Relaxed structures: W(110) on N-ended Ta2N(11−21) (ε-Fe2N structure)

The metal film is strained to fit the substrate, and the learned potential PET-MAD placed it. DFT then relaxed the substrate's upper half and the film's two nearest planes, with the rest of the film rigid.

The substrate's slab alone (24 N and 48 Ta atoms), relaxed in r2SCAN+rVV10:
72
Lattice="7.2167 0 0 2.8489 14.1494 0 0 0 27.6271" pbc="T T F"
N 1.862 1.575 5.519
N 7.181 3.943 5.5
N 3.287 8.649 5.519
N 8.605 11.017 5.5
Ta 6.937 1.785 5.663
Ta 5.106 4.09 5.675
Ta 3.019 6.564 5.656
Ta 8.361 8.86 5.663
Ta 6.53 11.165 5.675
Ta 4.444 13.639 5.656
Ta 3.993 1.327 5.938
Ta 2.045 3.654 5.948
Ta 7.42 6.055 5.875
Ta 5.418 8.402 5.938
Ta 3.469 10.729 5.948
Ta 8.844 13.13 5.875
N 3.555 4.91 6.831
N 4.979 11.984 6.831
Ta 1.729 1.429 7.822
Ta 5.095 6.152 7.803
Ta 3.154 8.504 7.822
Ta 6.52 13.227 7.803
Ta 7.042 3.779 7.851
Ta 8.466 10.854 7.851
N 7.208 5.921 7.96
N 8.632 12.995 7.96
Ta 5.968 0.986 8.215
Ta 4.059 3.332 8.212
Ta 2.098 5.686 8.199
Ta 7.393 8.061 8.215
Ta 5.484 10.407 8.212
Ta 3.522 12.761 8.199
N 7.47 2.177 9.187
N 3.608 6.893 9.187
N 8.894 9.252 9.187
N 5.033 13.968 9.187
Ta 3.658 1.079 10.135
Ta 7.064 5.78 10.135
Ta 5.082 8.154 10.135
Ta 8.488 12.854 10.135
Ta 1.72 3.397 10.176
Ta 3.144 10.472 10.176
N 3.84 3.192 10.396
N 5.264 10.266 10.396
Ta 0.678 0.546 10.533
Ta 4.054 5.289 10.523
Ta 2.103 7.62 10.533
Ta 5.478 12.364 10.523
Ta 5.979 2.891 10.59
Ta 7.403 9.966 10.59
N 5.6 6.584 11.441
N 7.024 13.659 11.441
Ta 5.637 0.681 12.46
Ta 3.674 2.985 12.519
Ta 7.061 7.755 12.46
Ta 5.098 10.06 12.519
Ta 1.761 5.394 12.585
Ta 3.185 12.469 12.585
Ta 0.781 2.565 12.671
Ta 6.019 4.878 12.656
Ta 2.206 9.64 12.671
Ta 7.444 11.953 12.656
Ta 2.652 0.197 12.768
N 0.534 0.436 12.829
Ta 4.076 7.272 12.768
N 1.958 7.511 12.829
N 3.858 5.105 12.854
N 5.283 12.18 12.854
N 4.121 1.351 13.6
N 7.648 4.281 13.601
N 5.545 8.425 13.6
N 9.072 11.356 13.601

The strained film alone (60 W atoms), relaxed in r2SCAN+rVV10:
60
Lattice="7.2167 0 0 2.8489 14.1494 0 0 0 27.6271" pbc="T T F"
W 5.185 0.177 15.874
W 2.488 1.12 15.874
W 7.008 2.063 15.874
W 4.311 3.006 15.874
W 1.615 3.95 15.874
W 6.134 4.893 15.874
W 3.438 5.836 15.874
W 7.958 6.78 15.874
W 5.261 7.723 15.874
W 2.564 8.666 15.874
W 7.084 9.61 15.874
W 4.387 10.553 15.874
W 8.907 11.496 15.874
W 6.21 12.439 15.874
W 3.514 13.383 15.874
W 0.229 0.653 18.078
W 4.749 1.597 18.078
W 2.052 2.54 18.078
W 6.572 3.483 18.078
W 3.875 4.427 18.078
W 1.178 5.37 18.078
W 5.698 6.313 18.078
W 3.001 7.256 18.078
W 7.521 8.2 18.078
W 4.825 9.143 18.078
W 2.128 10.086 18.078
W 6.648 11.03 18.078
W 3.951 11.973 18.078
W 8.471 12.916 18.078
W 5.774 13.86 18.078
W 5.184 0.181 20.348
W 2.487 1.124 20.348
W 7.007 2.067 20.348
W 4.31 3.01 20.348
W 1.613 3.954 20.348
W 6.133 4.897 20.348
W 3.437 5.84 20.348
W 7.957 6.784 20.348
W 5.26 7.727 20.348
W 2.563 8.67 20.348
W 7.083 9.613 20.348
W 4.386 10.557 20.348
W 8.906 11.5 20.348
W 6.209 12.443 20.348
W 3.513 13.387 20.348
W 0.227 0.652 22.583
W 4.747 1.595 22.583
W 2.05 2.539 22.583
W 6.57 3.482 22.583
W 3.873 4.425 22.583
W 1.177 5.369 22.583
W 5.697 6.312 22.583
W 3 7.255 22.583
W 7.52 8.199 22.583
W 4.823 9.142 22.583
W 2.126 10.085 22.583
W 6.646 11.028 22.583
W 3.949 11.972 22.583
W 8.469 12.915 22.583
W 5.773 13.858 22.583
